Relaxed structures from a DFT study of C on N's site at the inversion domain boundary of the type IDB* on (10-10) in AlN (P63mc)

They can include metastable forms and reference structures, such as a clean host or a free molecule. Learned potentials proposed many of the starting structures, and made any amorphous part.

A guest at one site (Al168CN167, charge -1), relaxed in r2SCAN:
336
Lattice="9.3213 0 0 0 9.9579 0 0 0 37.7299" pbc="T T T"
N 3.118 3.047 0.827
N 9.309 3.047 0.827
N 6.213 3.042 0.861
Al 0.009 4.943 0.875
Al 3.096 4.943 0.875
Al 6.213 4.939 0.875
N 3.116 8.028 0.855
N 6.213 8.026 0.86
N 9.311 8.028 0.855
Al 3.109 9.926 0.862
Al 6.213 9.93 0.873
Al 9.318 9.926 0.862
N 1.553 0.531 1.724
N 1.553 5.576 1.745
N 4.66 0.561 1.76
N 7.767 0.561 1.76
Al 1.553 2.453 1.76
Al 4.649 2.466 1.773
Al 7.778 2.466 1.773
N 4.659 5.533 1.761
N 7.767 5.533 1.761
Al 4.66 7.432 1.764
Al 7.767 7.432 1.764
Al 1.553 7.462 1.767
Al 1.553 0.039 3.559
C 1.553 3.024 3.557
N 4.684 3.047 3.566
N 7.742 3.047 3.566
Al 1.553 4.933 3.559
Al 4.65 4.944 3.567
Al 7.776 4.944 3.567
N 4.668 8.028 3.551
N 7.759 8.028 3.551
N 1.553 8.065 3.556
Al 4.664 9.925 3.561
Al 7.763 9.925 3.561
Al 6.213 7.428 4.444
Al 0.003 7.458 4.444
Al 3.102 7.458 4.444
N 3.135 0.529 4.475
N 9.292 0.529 4.475
N 6.213 0.553 4.463
Al 3.108 2.448 4.451
Al 9.318 2.448 4.451
Al 6.213 2.453 4.453
N 6.213 5.536 4.458
N 3.117 5.575 4.463
N 9.309 5.575 4.463
Al 3.107 4.938 6.239
Al 9.319 4.938 6.239
N 6.213 8.028 6.249
N 6.213 3.048 6.263
N 3.128 3.052 6.28
N 9.298 3.052 6.28
Al 6.213 4.938 6.251
N -0.001 8.031 6.261
N 3.106 8.031 6.261
Al 3.11 9.918 6.258
Al 6.213 9.917 6.255
Al 9.316 9.918 6.258
N 1.553 0.545 7.125
N 4.665 0.537 7.138
N 7.762 0.537 7.138
Al 1.553 2.471 7.097
Al 4.664 2.46 7.124
Al 7.762 2.46 7.124
N 1.553 5.518 7.122
N 4.662 5.523 7.126
N 7.765 5.523 7.126
Al 1.553 7.436 7.108
Al 4.659 7.439 7.109
Al 7.767 7.439 7.109
Al 1.553 0.643 8.992
Al 4.662 0.635 9.003
Al 7.765 0.635 9.003
N 1.553 2.559 9.002
N 4.664 2.552 9.017
N 7.763 2.552 9.017
Al 1.553 5.611 8.99
Al 4.66 5.616 8.993
Al 7.766 5.616 8.993
N 1.553 7.532 9.002
N 4.66 7.536 9.003
N 7.766 7.536 9.003
N 6.213 0.048 9.884
N 0.001 0.051 9.877
N 3.104 0.051 9.877
Al 0 3.14 9.854
Al 3.106 3.14 9.854
Al 6.213 3.141 9.864
N 3.107 5.03 9.875
N 6.213 5.031 9.877
N 9.32 5.03 9.875
Al 0 8.119 9.853
Al 3.105 8.119 9.853
Al 6.213 8.118 9.856
Al 0 0.653 11.661
Al 3.105 0.653 11.661
Al 6.213 0.653 11.665
N 6.213 2.55 11.675
N 0 2.55 11.669
N 3.106 2.55 11.669
Al -0.001 5.632 11.659
Al 3.106 5.632 11.659
Al 6.213 5.631 11.661
N 3.106 7.529 11.666
N 6.213 7.528 11.669
N 9.32 7.529 11.666
N 1.553 0.061 12.564
N 4.659 0.061 12.564
N 7.768 0.061 12.564
Al 1.553 3.139 12.551
Al 4.658 3.139 12.553
Al 7.768 3.139 12.553
N 1.553 5.04 12.562
N 4.659 5.04 12.563
N 7.767 5.04 12.563
Al 1.553 8.118 12.55
Al 4.659 8.118 12.551
Al 7.767 8.118 12.551
Al 1.553 0.652 14.348
Al 4.659 0.652 14.348
Al 7.767 0.652 14.348
Al 1.553 5.631 14.347
Al 4.659 5.631 14.347
Al 7.767 5.631 14.347
N 1.553 2.552 14.357
N 4.659 2.552 14.358
N 7.767 2.552 14.358
N 1.553 7.531 14.355
N 4.659 7.531 14.356
N 7.767 7.531 14.356
Al -0.001 3.142 15.245
Al 3.106 3.142 15.245
Al 6.213 3.142 15.244
Al -0.001 8.121 15.244
Al 3.106 8.121 15.244
Al 6.213 8.121 15.243
N -0.001 0.063 15.252
N 3.106 0.063 15.252
N 6.213 0.063 15.252
N -0.001 5.042 15.251
N 3.106 5.042 15.251
N 6.213 5.042 15.251
Al -0.001 0.653 17.039
Al 3.106 0.653 17.039
Al 6.213 0.653 17.039
N -0.001 2.553 17.045
N 3.106 2.553 17.045
N 6.213 2.553 17.045
Al -0.001 5.632 17.038
Al 3.106 5.632 17.038
Al 6.213 5.632 17.038
N -0.001 7.532 17.044
N 3.106 7.532 17.044
N 6.213 7.532 17.044
N 1.553 0.063 17.94
N 4.66 0.063 17.94
N 7.767 0.063 17.94
Al 1.553 3.142 17.936
Al 4.66 3.142 17.935
Al 7.767 3.142 17.935
N 1.553 5.042 17.94
N 4.66 5.042 17.94
N 7.767 5.042 17.94
Al 1.553 8.121 17.935
Al 4.66 8.121 17.935
Al 7.767 8.121 17.935
Al 1.553 0.653 19.73
Al 4.66 0.653 19.73
Al 7.767 0.653 19.73
N 1.553 2.553 19.733
N 4.66 2.553 19.733
N 7.767 2.553 19.733
Al 1.553 5.631 19.73
Al 4.66 5.631 19.73
Al 7.767 5.631 19.73
N 1.553 7.532 19.733
N 4.66 7.532 19.733
N 7.767 7.532 19.733
N 3.106 0.063 20.629
N 6.213 0.063 20.629
N 9.32 0.063 20.629
Al 3.106 3.142 20.626
Al 6.213 3.142 20.626
Al 9.32 3.142 20.626
N 3.106 5.042 20.628
N 6.213 5.042 20.628
N 9.32 5.042 20.628
Al 3.106 8.121 20.626
Al 6.213 8.121 20.626
Al 9.32 8.121 20.626
Al -0.001 0.65 22.423
Al 3.106 0.65 22.423
Al 6.213 0.65 22.423
N -0.001 2.551 22.421
N 3.106 2.551 22.421
N 6.213 2.551 22.421
Al -0.001 5.629 22.423
Al 3.106 5.629 22.423
Al 6.213 5.629 22.423
N -0.001 7.53 22.421
N 3.106 7.53 22.421
N 6.213 7.53 22.421
N 1.553 0.061 23.317
N 4.66 0.061 23.317
N 7.767 0.061 23.317
Al 1.553 3.143 23.312
Al 4.66 3.143 23.313
Al 7.767 3.143 23.313
N 1.553 5.04 23.317
N 4.66 5.04 23.317
N 7.767 5.04 23.317
Al 1.553 8.122 23.313
Al 4.66 8.122 23.313
Al 7.767 8.122 23.313
Al 1.553 0.652 25.119
Al 4.66 0.652 25.12
Al 7.767 0.652 25.12
N 1.553 2.542 25.106
N 4.66 2.542 25.106
N 7.767 2.542 25.106
Al 1.553 5.631 25.119
Al 4.66 5.631 25.12
Al 7.767 5.631 25.12
N 1.553 7.521 25.106
N 4.66 7.521 25.106
N 7.767 7.521 25.106
N -0.001 0.068 25.98
N 3.106 0.068 25.98
N 6.213 0.068 25.98
Al -0.001 3.127 25.977
Al 3.106 3.127 25.977
Al 6.213 3.127 25.977
N -0.001 5.047 25.98
N 3.106 5.047 25.98
N 6.213 5.047 25.98
Al -0.001 8.105 25.978
Al 3.106 8.105 25.978
Al 6.213 8.105 25.978
N -0.001 3.026 27.852
N 3.106 3.026 27.852
N 6.213 3.026 27.852
Al -0.001 4.947 27.865
Al 3.106 4.947 27.865
Al 6.213 4.947 27.865
N -0.001 8.005 27.853
N 3.106 8.005 27.853
N 6.213 8.005 27.853
Al -0.001 9.925 27.865
Al 3.106 9.925 27.865
Al 6.213 9.925 27.864
N 1.553 0.553 28.727
N 4.66 0.553 28.726
N 7.767 0.553 28.726
Al 1.553 2.443 28.723
Al 4.66 2.443 28.722
Al 7.767 2.443 28.722
N 1.553 5.532 28.727
N 4.66 5.532 28.727
N 7.767 5.532 28.727
Al 1.553 7.422 28.724
Al 4.66 7.422 28.724
Al 7.767 7.422 28.724
N 1.553 3.036 30.515
N 4.66 3.036 30.514
N 7.767 3.036 30.514
Al 1.553 4.934 30.531
Al 4.66 4.933 30.531
Al 7.767 4.933 30.53
N 1.553 8.015 30.517
N 4.66 8.015 30.516
N 7.767 8.015 30.516
Al 1.553 9.912 30.53
Al 4.66 9.912 30.53
Al 7.767 9.912 30.53
N 3.107 0.547 31.412
N 6.213 0.547 31.41
N 9.32 0.547 31.412
Al 3.107 2.449 31.419
Al 6.213 2.449 31.417
Al 9.32 2.449 31.419
N -0.001 5.527 31.413
N 3.107 5.527 31.413
N 6.213 5.527 31.412
Al -0.001 7.428 31.421
Al 3.106 7.428 31.421
Al 6.213 7.427 31.42
N 3.107 3.038 33.202
N 6.213 3.039 33.199
N 9.32 3.038 33.202
Al 3.107 4.938 33.218
Al 6.213 4.938 33.217
Al 9.32 4.938 33.219
N 3.106 8.017 33.206
N 6.213 8.017 33.205
N 9.32 8.017 33.206
Al 3.107 9.917 33.217
Al 6.213 9.916 33.215
Al 9.32 9.917 33.217
N 1.553 0.55 34.099
N 4.661 0.55 34.099
N 7.765 0.55 34.099
Al 1.553 2.45 34.109
Al 4.662 2.45 34.109
Al 7.765 2.45 34.109
N 1.553 5.53 34.101
N 4.661 5.529 34.102
N 7.766 5.529 34.102
Al 1.553 7.429 34.115
Al 4.66 7.428 34.114
Al 7.766 7.428 34.114
N 1.553 3.042 35.886
N 4.665 3.042 35.886
N 7.761 3.042 35.886
Al 1.553 4.942 35.91
Al 4.66 4.94 35.91
Al 7.767 4.941 35.91
N 1.553 8.021 35.897
N 4.662 8.02 35.895
N 7.765 8.02 35.895
Al 1.553 9.921 35.908
Al 4.662 9.92 35.906
Al 7.765 9.92 35.906
N 3.11 0.553 36.783
N 6.213 0.554 36.794
N 9.317 0.553 36.783
Al 3.11 2.455 36.794
Al 6.213 2.455 36.808
Al 9.317 2.455 36.794
N 3.107 5.534 36.791
N 6.213 5.532 36.797
N 9.32 5.534 36.791
Al 3.107 7.431 36.806
Al 6.213 7.432 36.807
Al 9.32 7.431 36.806

A guest at one site (Al168CN167, charge -1), relaxed in r2SCAN:
336
Lattice="9.3213 0 0 0 9.9579 0 0 0 37.7299" pbc="T T T"
Al -0.001 0.04 0.866
C -0.001 3.026 0.865
N 3.131 3.05 0.874
N 6.189 3.05 0.874
Al 0 4.934 0.867
Al 3.097 4.946 0.875
Al 6.223 4.946 0.875
N 3.114 8.03 0.86
N 6.206 8.03 0.86
N -0.001 8.067 0.865
Al 3.111 9.927 0.869
Al 6.21 9.927 0.869
N 1.581 0.532 1.784
N 7.739 0.532 1.784
N 4.66 0.556 1.771
Al 1.554 2.454 1.764
Al 4.66 2.458 1.767
Al 7.766 2.454 1.764
N 4.66 5.539 1.768
N 1.564 5.578 1.772
N 7.756 5.578 1.772
Al 4.66 7.433 1.758
Al 1.549 7.463 1.758
Al 7.771 7.463 1.758
Al 1.554 4.944 3.544
Al 7.766 4.944 3.544
N 1.575 3.047 3.591
N 4.66 3.044 3.573
N 7.745 3.047 3.591
Al 4.66 4.945 3.556
N 1.553 8.028 3.573
N 4.66 8.024 3.562
N 7.767 8.028 3.573
Al 1.557 9.926 3.562
Al 4.66 9.925 3.558
Al 7.763 9.925 3.562
Al -0.001 2.459 4.431
Al -0.001 7.426 4.443
Al 3.106 7.427 4.444
Al 6.214 7.427 4.444
N -0.001 0.558 4.461
N 3.112 0.552 4.472
N 6.208 0.552 4.472
Al 3.111 2.45 4.457
Al 6.209 2.45 4.457
N -0.001 5.531 4.458
N 3.108 5.534 4.463
N 6.212 5.534 4.463
Al -0.001 4.933 6.244
Al 3.107 4.935 6.249
Al 6.213 4.935 6.249
Al -0.001 9.918 6.247
N -0.001 3.045 6.255
N 3.111 3.046 6.267
N 6.209 3.046 6.267
N -0.001 8.026 6.253
N 3.107 8.024 6.255
N 6.213 8.024 6.255
Al 3.108 9.914 6.255
Al 6.212 9.914 6.255
N 1.553 0.537 7.128
N 4.66 0.536 7.134
N 7.767 0.537 7.128
Al 1.552 2.459 7.109
Al 4.66 2.458 7.12
Al 7.768 2.459 7.109
N 1.552 5.517 7.125
N 4.66 5.518 7.128
N 7.768 5.517 7.125
Al 1.552 7.437 7.108
Al 4.66 7.436 7.11
Al 7.768 7.437 7.108
Al 1.553 0.636 8.996
Al 4.66 0.634 9.002
Al 7.767 0.636 8.996
N 1.553 2.555 9.003
N 4.66 2.553 9.01
N 7.767 2.555 9.003
Al 1.552 5.614 8.994
Al 4.66 5.614 8.996
Al 7.767 5.614 8.994
N 1.553 7.534 9.001
N 4.66 7.534 9.003
N 7.767 7.534 9.001
N 3.105 0.05 9.877
N 6.215 0.05 9.877
N -0.001 0.05 9.875
Al -0.001 3.14 9.855
Al 3.105 3.14 9.856
Al 6.215 3.14 9.856
N -0.001 5.03 9.874
N 3.106 5.03 9.875
N 6.214 5.03 9.875
Al -0.001 8.118 9.854
Al 3.106 8.118 9.855
Al 6.214 8.118 9.855
Al -0.001 0.652 11.661
Al 3.106 0.652 11.662
Al 6.214 0.652 11.662
N -0.001 2.549 11.666
N 3.106 2.549 11.667
N 6.214 2.549 11.667
Al -0.001 5.631 11.66
Al 3.106 5.631 11.661
Al 6.214 5.631 11.661
N -0.001 7.528 11.665
N 3.106 7.528 11.665
N 6.214 7.528 11.665
N 1.552 0.06 12.561
N 4.66 0.06 12.561
N 7.767 0.06 12.561
Al 1.552 3.138 12.552
Al 4.66 3.138 12.552
Al 7.767 3.138 12.552
N 1.553 5.039 12.56
N 4.66 5.039 12.56
N 7.767 5.039 12.56
Al 1.553 8.117 12.551
Al 4.66 8.117 12.551
Al 7.767 8.117 12.551
Al 1.553 0.651 14.348
Al 4.66 0.651 14.348
Al 7.767 0.651 14.348
Al 1.553 5.63 14.348
Al 4.66 5.63 14.348
Al 7.767 5.63 14.348
N 1.553 2.551 14.354
N 4.66 2.551 14.354
N 7.767 2.551 14.354
N 1.553 7.53 14.353
N 4.66 7.53 14.353
N 7.767 7.53 14.353
N -0.001 0.062 15.25
N 3.106 0.062 15.249
N 6.214 0.062 15.249
Al -0.001 3.141 15.245
Al 3.106 3.141 15.244
Al 6.214 3.141 15.244
N -0.001 5.041 15.249
N 3.106 5.041 15.249
N 6.214 5.041 15.249
Al -0.001 8.12 15.244
Al 3.106 8.12 15.244
Al 6.214 8.12 15.244
Al -0.001 0.652 17.039
Al 3.106 0.652 17.039
Al 6.214 0.652 17.039
N -0.001 2.552 17.042
N 3.106 2.552 17.042
N 6.214 2.552 17.042
Al -0.001 5.631 17.039
Al 3.106 5.631 17.039
Al 6.214 5.631 17.039
N -0.001 7.531 17.042
N 3.106 7.531 17.042
N 6.214 7.531 17.042
N 1.553 0.062 17.938
N 4.66 0.062 17.938
N 7.767 0.062 17.938
Al 1.553 3.141 17.936
Al 4.66 3.141 17.936
Al 7.767 3.141 17.936
N 1.553 5.041 17.937
N 4.66 5.041 17.937
N 7.767 5.041 17.937
Al 1.553 8.12 17.936
Al 4.66 8.12 17.936
Al 7.767 8.12 17.936
Al 1.553 0.651 19.73
Al 4.66 0.651 19.73
Al 7.767 0.651 19.73
N 1.553 2.551 19.73
N 4.66 2.552 19.73
N 7.767 2.552 19.73
Al 1.553 5.63 19.73
Al 4.66 5.63 19.73
Al 7.767 5.63 19.73
N 1.553 7.53 19.73
N 4.66 7.53 19.73
N 7.767 7.53 19.73
N -0.001 0.062 20.626
N 3.107 0.062 20.626
N 6.214 0.062 20.626
Al -0.001 3.141 20.626
Al 3.107 3.141 20.626
Al 6.214 3.141 20.626
N -0.001 5.041 20.626
N 3.107 5.041 20.626
N 6.214 5.041 20.626
Al -0.001 8.12 20.626
Al 3.107 8.12 20.626
Al 6.214 8.12 20.626
Al -0.001 0.649 22.423
Al 3.107 0.649 22.423
Al 6.214 0.649 22.423
N 0 2.55 22.418
N 3.107 2.55 22.418
N 6.214 2.55 22.418
Al -0.001 5.628 22.423
Al 3.107 5.628 22.423
Al 6.214 5.628 22.423
N 0 7.529 22.418
N 3.107 7.529 22.418
N 6.214 7.529 22.418
N 1.553 0.06 23.314
N 4.66 0.06 23.314
N 7.767 0.06 23.314
Al 1.553 3.142 23.313
Al 4.66 3.142 23.313
Al 7.767 3.142 23.313
N 1.553 5.039 23.314
N 4.66 5.039 23.314
N 7.767 5.039 23.314
Al 1.553 8.121 23.313
Al 4.66 8.121 23.313
Al 7.767 8.121 23.313
Al 1.553 0.65 25.12
Al 4.66 0.65 25.12
Al 7.767 0.65 25.12
N 1.553 2.54 25.103
N 4.66 2.54 25.103
N 7.768 2.54 25.103
Al 1.553 5.629 25.12
Al 4.66 5.629 25.12
Al 7.767 5.629 25.12
N 1.553 7.519 25.104
N 4.66 7.519 25.104
N 7.768 7.519 25.104
N 0 0.066 25.977
N 3.107 0.066 25.977
N 6.214 0.066 25.977
Al 0 3.125 25.978
Al 3.107 3.126 25.977
Al 6.214 3.125 25.977
N 0 5.045 25.977
N 3.107 5.046 25.977
N 6.214 5.045 25.977
Al 0 8.104 25.979
Al 3.107 8.104 25.978
Al 6.214 8.104 25.978
N 0 3.025 27.85
N 3.106 3.025 27.849
N 6.214 3.025 27.849
Al 0 4.946 27.866
Al 3.107 4.946 27.865
Al 6.214 4.946 27.865
N 0 8.004 27.851
N 3.106 8.004 27.851
N 6.214 8.004 27.851
Al 0 9.925 27.865
Al 3.106 9.924 27.864
Al 6.214 9.924 27.864
N 1.553 0.553 28.723
N 4.66 0.553 28.722
N 7.767 0.553 28.723
Al 1.553 2.443 28.722
Al 4.66 2.443 28.72
Al 7.767 2.443 28.722
N 1.553 5.532 28.724
N 4.66 5.532 28.723
N 7.767 5.532 28.724
Al 1.553 7.422 28.725
Al 4.66 7.422 28.724
Al 7.767 7.422 28.725
N 1.554 3.038 30.511
N 4.66 3.038 30.508
N 7.767 3.038 30.511
Al 1.553 4.935 30.532
Al 4.66 4.935 30.531
Al 7.767 4.935 30.532
N 1.553 8.016 30.515
N 4.66 8.016 30.513
N 7.767 8.016 30.515
Al 1.554 9.914 30.531
Al 4.66 9.913 30.528
Al 7.767 9.914 30.531
N 0 0.549 31.408
N 3.108 0.549 31.407
N 6.212 0.549 31.408
Al 0 2.451 31.417
Al 3.109 2.451 31.416
Al 6.211 2.451 31.416
N 0 5.529 31.41
N 3.108 5.529 31.411
N 6.213 5.529 31.411
Al 0 7.43 31.423
Al 3.107 7.429 31.421
Al 6.213 7.429 31.421
N 0 3.042 33.195
N 3.112 3.042 33.195
N 6.208 3.042 33.195
Al 0 4.942 33.22
Al 3.107 4.94 33.22
Al 6.214 4.94 33.22
N 0 8.022 33.206
N 3.109 8.021 33.204
N 6.212 8.021 33.204
Al 0 9.921 33.217
Al 3.109 9.92 33.215
Al 6.212 9.92 33.215
N 1.557 0.554 34.092
N 4.66 0.554 34.103
N 7.764 0.554 34.092
Al 1.557 2.455 34.102
Al 4.66 2.456 34.116
Al 7.763 2.455 34.102
N 1.554 5.535 34.1
N 4.66 5.533 34.106
N 7.766 5.535 34.1
Al 1.554 7.432 34.115
Al 4.66 7.433 34.116
Al 7.767 7.432 34.115
N 1.565 3.048 35.865
N 4.66 3.044 35.9
N 7.756 3.048 35.865
Al 1.543 4.944 35.914
Al 4.66 4.94 35.914
Al 7.778 4.944 35.914
N 1.563 8.03 35.893
N 4.66 8.027 35.898
N 7.757 8.03 35.893
Al 1.556 9.927 35.901
Al 4.66 9.931 35.912
Al 7.764 9.927 35.901
N 0 0.533 36.762
N 3.106 0.562 36.799
N 6.214 0.562 36.799
Al 0 2.455 36.798
Al 3.096 2.468 36.812
Al 6.225 2.468 36.812
N 3.106 5.535 36.8
N 6.214 5.535 36.8
N 0 5.578 36.784
Al 3.107 7.434 36.804
Al 6.214 7.434 36.804
Al 0 7.464 36.807

A guest at one site (Al168CN167, charge -1), relaxed in r2SCAN:
336
Lattice="9.3213 0 0 0 9.9579 0 0 0 37.7299" pbc="T T T"
N 0 3.041 0.862
N 3.107 3.041 0.862
N 6.214 3.041 0.862
Al 0 4.941 0.865
Al 3.107 4.941 0.865
Al 6.214 4.941 0.865
N 0 8.02 0.862
N 3.107 8.02 0.862
N 6.214 8.02 0.862
Al 0 9.92 0.865
Al 3.107 9.92 0.865
Al 6.214 9.92 0.865
N 1.553 0.552 1.758
N 4.661 0.552 1.758
N 7.768 0.552 1.758
Al 1.553 2.451 1.761
Al 4.661 2.451 1.761
Al 7.768 2.451 1.761
N 1.553 5.531 1.758
N 4.661 5.531 1.758
N 7.768 5.531 1.758
Al 1.553 7.43 1.762
Al 4.661 7.43 1.762
Al 7.768 7.43 1.762
N 1.553 3.043 3.55
N 4.661 3.043 3.55
N 7.768 3.043 3.55
Al 1.553 4.944 3.558
Al 4.661 4.944 3.558
Al 7.768 4.944 3.558
N 1.553 8.021 3.551
N 4.661 8.021 3.551
N 7.768 8.021 3.551
Al 1.553 9.923 3.558
Al 4.661 9.923 3.558
Al 7.768 9.923 3.558
N 0 0.553 4.447
N 3.107 0.554 4.446
N 6.214 0.554 4.446
Al 0 2.451 4.448
Al 3.107 2.451 4.447
Al 6.214 2.451 4.447
N 0 5.532 4.447
N 3.107 5.533 4.446
N 6.214 5.533 4.446
Al 0 7.43 4.449
Al 3.107 7.43 4.448
Al 6.214 7.43 4.448
N 0 3.052 6.236
N 3.107 3.052 6.234
N 6.214 3.052 6.234
N 0 8.031 6.237
N 3.107 8.031 6.236
N 6.215 8.031 6.236
Al 0 4.942 6.255
Al 3.107 4.942 6.255
Al 6.214 4.942 6.255
Al 0 9.921 6.256
Al 3.107 9.921 6.255
Al 6.214 9.921 6.255
N 1.554 0.547 7.11
N 4.661 0.547 7.109
N 7.768 0.547 7.11
Al 1.554 2.467 7.112
Al 4.661 2.466 7.11
Al 7.767 2.467 7.112
N 1.554 5.527 7.11
N 4.661 5.527 7.108
N 7.768 5.527 7.11
Al 1.554 7.447 7.114
Al 4.661 7.447 7.113
Al 7.768 7.447 7.114
Al 1.554 0.646 9.001
Al 4.661 0.647 9
Al 7.767 0.646 9.001
N 1.554 2.567 8.981
N 4.661 2.567 8.978
N 7.767 2.567 8.981
Al 1.554 5.625 9
Al 4.661 5.626 8.998
Al 7.767 5.625 9
N 1.554 7.546 8.985
N 4.661 7.546 8.983
N 7.768 7.546 8.985
N 0 0.058 9.857
N 3.108 0.059 9.857
N 6.213 0.059 9.857
Al 0 3.148 9.856
Al 3.109 3.148 9.855
Al 6.212 3.148 9.855
N 0 5.038 9.855
N 3.109 5.038 9.855
N 6.213 5.038 9.855
Al 0 8.127 9.862
Al 3.108 8.128 9.86
Al 6.214 8.128 9.86
N 0 2.552 11.639
N 3.113 2.552 11.639
N 6.209 2.552 11.639
N 0 7.531 11.65
N 3.109 7.532 11.648
N 6.212 7.532 11.648
Al 0 0.655 11.668
Al 3.107 0.656 11.669
Al 6.214 0.656 11.669
Al 0 5.633 11.666
Al 3.109 5.634 11.664
Al 6.212 5.634 11.664
N 1.555 0.059 12.544
N 4.661 0.061 12.55
N 7.767 0.059 12.544
Al 1.558 3.137 12.545
Al 7.764 3.137 12.545
N 1.557 5.04 12.536
N 4.661 5.039 12.547
N 7.764 5.04 12.536
Al 4.661 3.136 12.559
Al 1.554 8.119 12.558
Al 4.661 8.118 12.558
Al 7.767 8.119 12.558
N 1.565 2.545 14.309
N 4.661 2.549 14.343
N 7.756 2.545 14.309
Al 1.557 5.624 14.345
Al 7.765 5.624 14.345
N 1.564 7.521 14.337
N 4.661 7.523 14.342
N 7.758 7.521 14.337
Al 1.543 0.649 14.359
Al 7.778 0.649 14.359
Al 4.661 0.653 14.359
Al 4.661 5.62 14.356
N 0 0.014 15.228
N 3.106 0.058 15.243
N 6.215 0.058 15.243
Al 0 3.138 15.241
N 3.107 5.03 15.243
N 6.214 5.03 15.243
N 0 5.059 15.205
Al 3.107 8.116 15.247
Al 6.214 8.116 15.247
Al 3.096 3.124 15.256
Al 6.225 3.124 15.256
Al 0 8.086 15.25
Al 3.098 0.646 17.048
Al 6.223 0.646 17.048
Al 0 0.658 17.04
N 3.131 2.542 17.048
N 6.19 2.542 17.048
C 0 2.566 17.038
Al 0 5.551 17.039
Al 3.111 5.623 17.042
Al 6.21 5.623 17.043
N 0 7.483 17.038
N 3.115 7.52 17.033
N 6.206 7.52 17.033
N 1.564 0.013 17.946
N 7.757 0.013 17.946
N 4.66 0.052 17.942
Al 1.555 3.137 17.938
Al 4.66 3.133 17.941
Al 7.766 3.137 17.938
N 4.66 5.035 17.944
Al 1.549 8.086 17.932
Al 4.66 8.116 17.933
Al 7.771 8.086 17.933
N 1.582 5.059 17.957
N 7.739 5.059 17.957
Al 1.554 0.647 19.716
Al 4.66 0.647 19.728
Al 7.767 0.647 19.716
N 4.66 2.547 19.747
Al 1.558 5.624 19.734
Al 4.66 5.624 19.73
Al 7.763 5.624 19.734
N 1.554 7.521 19.746
N 4.66 7.525 19.735
N 7.767 7.521 19.746
N 1.575 2.544 19.764
N 7.746 2.544 19.764
N 0 0.059 20.632
N 3.109 0.056 20.637
N 6.212 0.056 20.637
Al 0 3.128 20.609
Al 3.111 3.137 20.635
Al 6.21 3.137 20.635
N 0 5.032 20.635
N 3.112 5.038 20.645
N 6.209 5.038 20.645
Al 0 8.119 20.621
Al 3.106 8.118 20.622
Al 6.215 8.118 20.622
Al 0 0.652 22.413
Al 3.107 0.651 22.418
Al 6.214 0.651 22.418
N 0 2.552 22.43
N 3.111 2.551 22.442
N 6.209 2.551 22.442
Al 0 5.626 22.416
Al 3.108 5.63 22.423
Al 6.212 5.63 22.423
N 0 7.529 22.43
N 3.108 7.53 22.431
N 6.213 7.53 22.431
N 1.552 0.063 23.325
N 4.66 0.063 23.328
N 7.768 0.063 23.325
Al 1.552 3.144 23.308
Al 4.66 3.146 23.318
Al 7.768 3.144 23.308
N 1.553 5.043 23.327
N 4.66 5.044 23.333
N 7.768 5.043 23.327
Al 1.553 8.125 23.307
Al 4.66 8.125 23.309
Al 7.768 8.125 23.307
Al 1.553 0.659 25.113
Al 4.66 0.659 25.116
Al 7.768 0.659 25.113
N 1.553 2.549 25.118
N 4.66 2.548 25.125
N 7.768 2.549 25.118
Al 1.553 5.638 25.115
Al 4.66 5.639 25.119
Al 7.768 5.638 25.115
N 1.553 7.528 25.116
N 4.66 7.528 25.118
N 7.767 7.528 25.116
N 0 0.077 25.989
N 3.106 0.077 25.99
N 6.215 0.077 25.99
Al 0 3.136 25.975
Al 3.106 3.136 25.977
Al 6.215 3.136 25.977
N 0 5.057 25.991
N 3.106 5.057 25.992
N 6.215 5.057 25.992
Al 0 8.115 25.973
Al 3.106 8.115 25.974
Al 6.214 8.115 25.974
N 0 3.038 27.865
N 3.106 3.038 27.866
N 6.214 3.038 27.866
Al 0 4.957 27.861
Al 3.106 4.957 27.862
Al 6.214 4.957 27.862
N 0 8.016 27.863
N 3.107 8.016 27.864
N 6.214 8.016 27.864
Al 0 9.936 27.86
Al 3.107 9.936 27.861
Al 6.214 9.936 27.861
N 1.553 0.563 28.737
N 4.66 0.563 28.737
N 7.768 0.563 28.737
Al 1.553 2.453 28.72
Al 4.66 2.453 28.72
Al 7.768 2.453 28.72
N 1.553 5.542 28.738
N 4.66 5.542 28.738
N 7.768 5.542 28.738
Al 1.553 7.432 28.719
Al 4.66 7.432 28.719
Al 7.768 7.432 28.719
N 1.553 3.043 30.528
N 4.66 3.043 30.527
N 7.768 3.043 30.528
Al 1.553 4.941 30.527
Al 4.66 4.941 30.527
Al 7.768 4.941 30.527
N 1.553 8.022 30.527
N 4.66 8.022 30.527
N 7.768 8.022 30.527
Al 1.553 9.92 30.526
Al 4.66 9.92 30.526
Al 7.768 9.92 30.526
N 0 0.553 31.423
N 3.107 0.553 31.423
N 6.214 0.553 31.423
Al 0 2.454 31.417
Al 3.107 2.454 31.416
Al 6.214 2.455 31.416
N 0 5.532 31.423
N 3.107 5.532 31.423
N 6.214 5.532 31.423
Al 0 7.434 31.416
Al 3.107 7.434 31.416
Al 6.214 7.434 31.416
N 0 3.041 33.216
N 3.107 3.041 33.216
N 6.214 3.041 33.216
Al 0 4.941 33.213
Al 3.107 4.941 33.213
Al 6.214 4.941 33.213
N 0 8.02 33.215
N 3.107 8.02 33.215
N 6.214 8.02 33.215
Al 0 9.92 33.213
Al 3.107 9.92 33.213
Al 6.214 9.92 33.213
N 1.553 0.552 34.111
N 4.66 0.552 34.111
N 7.768 0.552 34.111
Al 1.553 2.452 34.109
Al 4.66 2.452 34.109
Al 7.768 2.452 34.109
N 1.553 5.531 34.111
N 4.66 5.531 34.111
N 7.768 5.531 34.111
Al 1.553 7.431 34.109
Al 4.66 7.431 34.109
Al 7.768 7.431 34.109
N 1.553 3.041 35.904
N 4.661 3.041 35.904
N 7.768 3.041 35.904
Al 1.553 4.941 35.904
Al 4.661 4.941 35.904
Al 7.768 4.941 35.904
N 1.553 8.02 35.904
N 4.661 8.02 35.904
N 7.768 8.02 35.904
Al 1.553 9.92 35.904
Al 4.661 9.92 35.904
Al 7.768 9.92 35.904
N 0 0.551 36.8
N 3.107 0.551 36.8
N 6.214 0.551 36.8
Al 0 2.451 36.8
Al 3.107 2.451 36.8
Al 6.214 2.451 36.8
N 0 5.53 36.8
N 3.107 5.53 36.8
N 6.214 5.53 36.8
Al 0 7.43 36.801
Al 3.107 7.43 36.801
Al 6.214 7.43 36.801
